Relaxed structures: Pnma YCuS2(100) on F-43m ZnS(110)

5 cells of YCuS2(100) on 6 of ZnS(110), with [011] along [1-10]; the film is strained by +3.6% and −3.5% in the plane and +0.2% along its normal. The learned potential PET-MAD placed the film on the substrate, for up to three pairs of terminations. DFT then relaxed up to 6 Å on each side of the interface, with the rest of the substrate held and the rest of the film rigid, and the same atoms of each slab alone.

The interface (30 Cu, 120 S, 30 Y and 60 Zn atoms), relaxed in r2SCAN+rVV10:
240
Lattice="-7.595 0 0 -3.7975 -16.1114 0 0 0 51.2" pbc="T T F"
S -7.597 -11.991 6.543
S -3.799 -11.991 6.543
S -7.597 -6.62 6.543
S -3.799 -6.62 6.543
S -7.597 -1.25 6.543
S -3.799 -1.25 6.543
Zn -9.497 -13.044 7.109
Zn -5.699 -13.044 7.109
Zn -5.699 -7.673 7.109
Zn -1.902 -7.673 7.109
Zn -5.699 -2.303 7.109
Zn -1.902 -2.303 7.109
Zn -7.593 -10.745 8.484
Zn -3.796 -10.745 8.484
Zn -7.593 -5.375 8.484
Zn -3.796 -5.375 8.484
Zn -7.593 -0.004 8.484
Zn -3.796 -0.004 8.484
S -9.493 -14.768 8.585
S -5.695 -14.768 8.585
S -9.493 -9.398 8.585
S -5.695 -9.398 8.585
S -5.695 -4.027 8.585
S -1.898 -4.027 8.585
S -7.594 -12.064 10.442
S -3.796 -12.064 10.442
S -7.594 -6.694 10.442
S -3.796 -6.694 10.442
S -7.594 -1.323 10.442
S -3.796 -1.323 10.442
Zn -9.493 -13.416 10.491
Zn -5.695 -13.416 10.491
Zn -5.695 -8.045 10.491
Zn -1.898 -8.045 10.491
Zn -5.695 -2.675 10.491
Zn -1.898 -2.675 10.491
S -9.494 -14.769 12.362
S -5.696 -14.769 12.362
Zn -7.595 -10.741 12.362
Zn -3.798 -10.741 12.362
S -9.494 -9.398 12.362
S -5.696 -9.398 12.362
Zn -7.595 -5.37 12.362
Zn -3.798 -5.37 12.362
S -5.696 -4.028 12.362
S -1.899 -4.028 12.362
Zn -3.798 0 12.362
Zn 0 0 12.362
Zn -9.494 -13.426 14.261
Zn -5.696 -13.426 14.261
S -7.595 -12.084 14.261
S -3.797 -12.084 14.261
Zn -5.696 -8.056 14.261
Zn -1.899 -8.056 14.261
S -7.595 -6.713 14.261
S -3.797 -6.713 14.261
Zn -5.696 -2.685 14.261
Zn -1.899 -2.685 14.261
S -7.595 -1.343 14.261
S -3.798 -1.343 14.261
S -9.494 -14.769 16.16
S -5.696 -14.769 16.16
Zn -7.595 -10.741 16.16
Zn -3.798 -10.741 16.16
S -9.494 -9.398 16.16
S -5.696 -9.398 16.16
Zn -7.595 -5.37 16.16
Zn -3.798 -5.37 16.16
S -5.696 -4.028 16.16
S -1.899 -4.028 16.16
Zn -3.798 0 16.16
Zn 0 0 16.16
Zn -9.494 -13.426 18.058
Zn -5.696 -13.426 18.058
S -7.595 -12.084 18.058
S -3.797 -12.084 18.058
Zn -5.696 -8.056 18.058
Zn -1.899 -8.056 18.058
S -7.595 -6.713 18.058
S -3.797 -6.713 18.058
Zn -5.696 -2.685 18.058
Zn -1.899 -2.685 18.058
S -7.595 -1.343 18.058
S -3.798 -1.343 18.058
Zn -11.359 -16.104 19.913
Zn -7.552 -10.742 19.915
S -9.482 -9.467 19.878
Zn -3.78 -5.378 19.926
Zn -7.602 -5.321 19.926
Zn -7.624 -16.089 19.983
S -5.67 -14.783 19.958
S -9.509 -14.706 19.991
Zn -3.829 -10.749 19.997
S -5.704 -9.345 20.009
S -5.668 -4.033 19.965
S -1.92 -3.985 19.98
S -7.496 -12.215 21.736
Zn -9.4 -8.177 21.772
S -3.712 -6.843 21.77
S -7.674 -6.67 21.802
S -7.543 -1.466 21.752
Zn -5.486 -13.396 21.853
Zn -9.588 -13.284 21.9
Zn -5.75 -7.952 21.936
Zn -1.987 -2.579 21.876
S -3.892 -1.261 21.946
S -3.803 -11.85 22.026
Zn -5.648 -2.798 21.978
Zn -7.32 -10.519 23.131
Zn -11.189 -15.873 23.162
Zn -3.619 -5.142 23.223
Zn -7.889 -5.246 23.618
Zn -7.673 -15.778 23.683
S -5.531 -14.848 23.656
S -9.231 -9.481 23.653
S -5.703 -4.43 23.655
S -9.578 -14.517 23.832
S -2.026 -3.729 23.85
S -5.835 -9.079 23.984
Zn -3.864 -10.288 24.198
S -4.969 -12.093 25.692
S -8.229 -6.029 25.778
S -5.948 -2.311 25.936
S -7.424 -15.616 26.036
S -3.042 -9.034 26.187
Y -7.983 -8.583 26.192
Y -5.005 -14.658 26.451
Y -5.929 -4.887 26.518
Y -3.575 -1.925 26.907
Y -2.814 -11.467 27.05
Cu -5.772 -11.82 27.83
S -5.835 -7.565 27.82
S -3.498 -4.469 27.845
S -10.269 -14.042 27.925
S -7.885 -10.813 27.895
Cu -1.347 -5.366 27.91
S -1.077 -1.063 27.925
Cu -8.239 -15.108 28.103
Cu -6.571 -2.154 28.068
Cu -3.832 -8.611 28.243
S -6.243 -13.948 28.874
S -9.276 -7.577 28.896
S -7.074 -4.322 28.944
Cu -10.681 -16.002 29.107
Cu -6.171 -9.546 29.057
Cu -8.146 -12.742 29.214
S -4.125 -10.729 29.229
S -4.796 -1.05 29.187
Cu -3.461 -6.275 29.299
Cu -1.21 -2.937 29.271
Y -6.962 -6.773 30.204
Y -3.901 -13.215 30.302
Y -9.21 -9.926 30.299
Y -4.661 -3.559 30.27
Y -2.376 -0.278 30.276
S -3.797 -15.678 31.219
S -9.114 -12.456 31.219
S -6.835 -9.234 31.219
S -4.557 -6.011 31.219
S -2.278 -2.789 31.219
S -7.593 -15.678 32.446
S -5.315 -12.455 32.446
S -3.036 -9.233 32.446
S -8.353 -6.011 32.446
S -6.074 -2.788 32.446
Y -7.698 -13.198 33.39
Y -5.419 -9.976 33.39
Y -3.141 -6.754 33.39
Y -0.862 -3.532 33.39
Y -6.179 -0.309 33.39
Cu -6.815 -16.088 34.545
Cu -4.537 -12.866 34.545
Cu -9.853 -9.644 34.545
Cu -7.575 -6.421 34.545
Cu -5.296 -3.199 34.545
S -10.083 -13.982 34.683
S -7.805 -10.76 34.683
S -5.526 -7.538 34.683
S -3.248 -4.316 34.683
S -0.969 -1.093 34.683
S -6.377 -14.064 35.693
S -4.098 -10.841 35.693
S -1.819 -7.619 35.693
S -7.136 -4.397 35.693
S -4.857 -1.175 35.693
Cu -4.319 -15.175 35.831
Cu -9.636 -11.952 35.831
Cu -7.358 -8.73 35.831
Cu -5.079 -5.508 35.831
Cu -2.8 -2.285 35.831
Y -8.76 -14.851 36.986
Y -6.481 -11.628 36.986
Y -4.203 -8.406 36.986
Y -1.924 -5.184 36.986
Y -7.241 -1.962 36.986
S -11.145 -15.594 37.931
S -8.867 -12.372 37.931
S -6.588 -9.149 37.931
S -4.31 -5.927 37.931
S -2.031 -2.705 37.931
S -7.348 -15.594 39.158
S -5.07 -12.371 39.158
S -2.791 -9.149 39.158
S -8.107 -5.927 39.158
S -5.829 -2.704 39.158
Y -4.978 -14.851 40.093
Y -10.294 -11.629 40.093
Y -8.016 -8.407 40.093
Y -5.737 -5.184 40.093
Y -3.459 -1.962 40.093
Cu -8.053 -15.158 41.286
S -10.147 -14.106 41.338
Cu -5.775 -11.936 41.286
S -7.869 -10.883 41.338
Cu -3.496 -8.714 41.286
S -5.59 -7.661 41.338
Cu -8.813 -5.492 41.286
S -3.312 -4.439 41.338
Cu -6.534 -2.269 41.286
S -1.033 -1.217 41.338
S -6.279 -13.987 42.413
S -4 -10.764 42.413
S -9.317 -7.542 42.413
S -7.038 -4.32 42.413
S -4.76 -1.097 42.413
Cu -8.357 -12.905 42.596
Cu -6.079 -9.682 42.596
Cu -3.8 -6.46 42.596
Cu -1.521 -3.238 42.596
Cu -6.838 -0.015 42.596
Y -3.729 -13.299 43.58
Y -9.046 -10.077 43.58
Y -6.767 -6.854 43.58
Y -4.489 -3.632 43.58
Y -2.211 -0.41 43.58
S -3.821 -15.665 44.671
S -9.138 -12.443 44.671
S -6.859 -9.22 44.671
S -4.581 -5.998 44.671
S -2.302 -2.776 44.671

The strained slab of Pnma YCuS2(100) alone (30 Cu, 60 S and 30 Y atoms), relaxed in r2SCAN+rVV10:
120
Lattice="-7.595 0 0 -3.7975 -16.1114 0 0 0 32" pbc="T T F"
S -7.35 -15.589 6.536
S -5.071 -12.367 6.535
S -2.791 -9.145 6.535
S -8.108 -5.923 6.536
S -5.832 -2.701 6.536
Y -5.149 -14.739 7.607
Y -2.869 -11.517 7.607
Y -8.185 -8.295 7.607
Y -5.907 -5.072 7.607
Y -3.631 -1.849 7.607
Cu -8.093 -15.112 8.627
Cu -5.814 -11.889 8.626
Cu -3.535 -8.666 8.625
Cu -8.852 -5.445 8.626
Cu -6.577 -2.225 8.626
S -10.194 -14.065 8.756
S -7.915 -10.843 8.757
S -5.636 -7.621 8.757
S -3.358 -4.398 8.756
S -1.08 -1.175 8.756
Cu -10.726 -16.101 9.905
S -6.337 -13.93 9.854
Cu -8.448 -12.878 9.904
S -4.058 -10.707 9.854
Cu -6.17 -9.656 9.905
S -1.78 -7.485 9.854
Cu -3.891 -6.433 9.904
S -7.097 -4.264 9.854
Cu -1.612 -3.21 9.904
S -4.819 -1.041 9.854
Y -3.904 -13.197 11.092
Y -9.221 -9.975 11.092
Y -6.942 -6.752 11.092
Y -4.664 -3.53 11.092
Y -2.385 -0.307 11.092
S -3.814 -15.676 12.033
S -9.131 -12.454 12.033
S -6.853 -9.231 12.033
S -4.574 -6.009 12.033
S -2.296 -2.787 12.033
S -7.611 -15.675 13.259
S -5.332 -12.453 13.259
S -3.054 -9.23 13.259
S -8.37 -6.008 13.259
S -6.092 -2.786 13.259
Y -7.715 -13.196 14.203
Y -5.436 -9.974 14.203
Y -3.158 -6.751 14.203
Y -0.879 -3.529 14.203
Y -6.196 -0.307 14.203
Cu -6.832 -16.086 15.358
Cu -4.554 -12.864 15.358
Cu -2.275 -9.641 15.358
Cu -7.592 -6.419 15.358
Cu -5.313 -3.197 15.358
S -10.1 -13.98 15.497
S -7.822 -10.758 15.497
S -5.543 -7.535 15.497
S -3.265 -4.313 15.497
S -0.986 -1.091 15.497
S -6.394 -14.061 16.507
S -4.115 -10.839 16.507
S -1.837 -7.617 16.507
S -7.153 -4.394 16.507
S -4.875 -1.172 16.507
Cu -4.337 -15.172 16.645
Cu -9.653 -11.95 16.645
Cu -7.375 -8.728 16.645
Cu -5.096 -5.505 16.645
Cu -2.818 -2.283 16.645
Y -8.777 -14.848 17.8
Y -6.498 -11.626 17.8
Y -4.22 -8.404 17.8
Y -1.942 -5.181 17.8
Y -7.258 -1.959 17.8
S -11.163 -15.591 18.744
S -8.884 -12.369 18.744
S -6.606 -9.147 18.744
S -4.327 -5.925 18.744
S -2.049 -2.702 18.744
S -7.365 -15.591 19.972
S -5.087 -12.369 19.972
S -2.808 -9.146 19.972
S -8.125 -5.924 19.972
S -5.846 -2.702 19.972
Y -4.995 -14.849 20.907
Y -10.312 -11.627 20.907
Y -8.033 -8.404 20.907
Y -5.755 -5.182 20.907
Y -3.476 -1.96 20.907
Cu -8.071 -15.156 22.1
Cu -5.792 -11.934 22.1
Cu -3.514 -8.711 22.1
Cu -8.83 -5.489 22.1
Cu -6.552 -2.267 22.1
S -10.164 -14.103 22.152
S -7.886 -10.881 22.152
S -5.607 -7.659 22.152
S -3.329 -4.436 22.152
S -1.05 -1.214 22.152
S -6.296 -13.984 23.227
S -4.018 -10.762 23.227
S -9.334 -7.54 23.227
S -7.056 -4.317 23.227
S -4.777 -1.095 23.227
Cu -8.374 -12.902 23.41
Cu -6.096 -9.68 23.41
Cu -3.817 -6.457 23.41
Cu -1.539 -3.235 23.41
Cu -6.855 -0.013 23.41
Y -3.747 -13.297 24.393
Y -9.063 -10.074 24.393
Y -6.785 -6.852 24.393
Y -4.506 -3.63 24.393
Y -2.228 -0.407 24.393
S -3.839 -15.662 25.484
S -9.155 -12.44 25.484
S -6.877 -9.218 25.484
S -4.598 -5.995 25.484
S -2.32 -2.773 25.484
